Relaxed surfaces of TeLi2Na2ZnO6 (C2/m)

Miller indices refer to the conventional cell with roughly a = 5.2 Å, b = 9.5 Å, c = 5.4 Å, beta = 110.7°. A slab's termination, or an adsorbate's site, needn't be the most stable one. Unless it was free, the lattice is the bulk crystal's, which may come from another functional.

A (010) slab (6 Li, 6 Na, 18 O, 3 Te and 3 Zn atoms), relaxed in r2SCAN:
36
Lattice="5.2171 0 0 -1.9509 5.0356 0 0 0 27.6407" pbc="T T F"
Na -0.975 2.518 7.383
O 0.871 1.141 7.786
O 2.395 3.894 7.786
Li 2.609 0 7.949
Te 0 0 9.101
O 3.62 1.096 9.098
Zn 1.633 2.518 9.065
O -0.354 3.94 9.098
O 0.84 1.137 10.453
O 2.426 3.899 10.453
Li 2.609 0 10.607
Na -0.975 2.518 10.789
Na 1.633 2.518 12.129
Li 0 0 12.375
O 3.444 1.153 12.481
O -0.178 3.883 12.481
Te 2.609 0 13.82
O 1.007 1.064 13.82
Zn -0.975 2.518 13.82
O 2.26 3.972 13.82
O 3.444 1.153 15.16
O -0.178 3.883 15.16
Li 0 0 15.265
Na 1.633 2.518 15.512
Na -0.975 2.518 16.852
Li 2.609 0 17.033
O 0.84 1.137 17.188
O 2.426 3.899 17.188
Te 0 0 18.54
O 3.62 1.096 18.542
O -0.354 3.94 18.542
Zn 1.633 2.518 18.576
Li 2.609 0 19.691
O 0.871 1.141 19.855
O 2.395 3.894 19.855
Na -0.975 2.518 20.258

A (11-1) slab (6 Li, 6 Na, 18 O, 3 Te and 3 Zn atoms), relaxed in r2SCAN:
36
Lattice="5.3956 0 0 1.5791 5.7907 0 0 0 26.2541" pbc="T T F"
O 5.375 3.304 7.5
Na 1.091 1.37 7.665
Li 1.667 4.041 8.138
O 3.597 5.243 8.556
O 2.828 2.529 8.66
Te 4.442 3.56 9.097
Zn 3.48 0.711 9.404
O 5.979 4.668 9.682
O 5.167 1.853 9.788
Na 2.439 5.735 10.437
Li 1.929 2.784 10.566
O 3.66 3.781 10.89
O 2.693 1.049 11.367
Li 4.45 2.134 11.712
Na 5.444 4.885 11.861
O 1.139 2.942 12.493
O 0.366 0.217 12.66
Te 1.93 1.281 13.127
Zn 2.72 4.176 13.127
O 3.495 2.345 13.594
O 4.3 5.41 13.761
Na 5.391 3.467 14.393
Li 4.806 0.427 14.542
O 1.167 1.513 14.887
O 1.779 4.571 15.364
Li 3.51 5.568 15.688
Na 3 2.617 15.817
O 4.089 0.709 16.466
O 4.856 3.684 16.573
Zn 5.776 1.85 16.85
Te 6.393 4.793 17.157
O 1.033 0.032 17.594
O 1.842 3.11 17.698
Li 3.772 4.312 18.116
Na 2.769 1.191 18.59
O 5.46 5.048 18.754
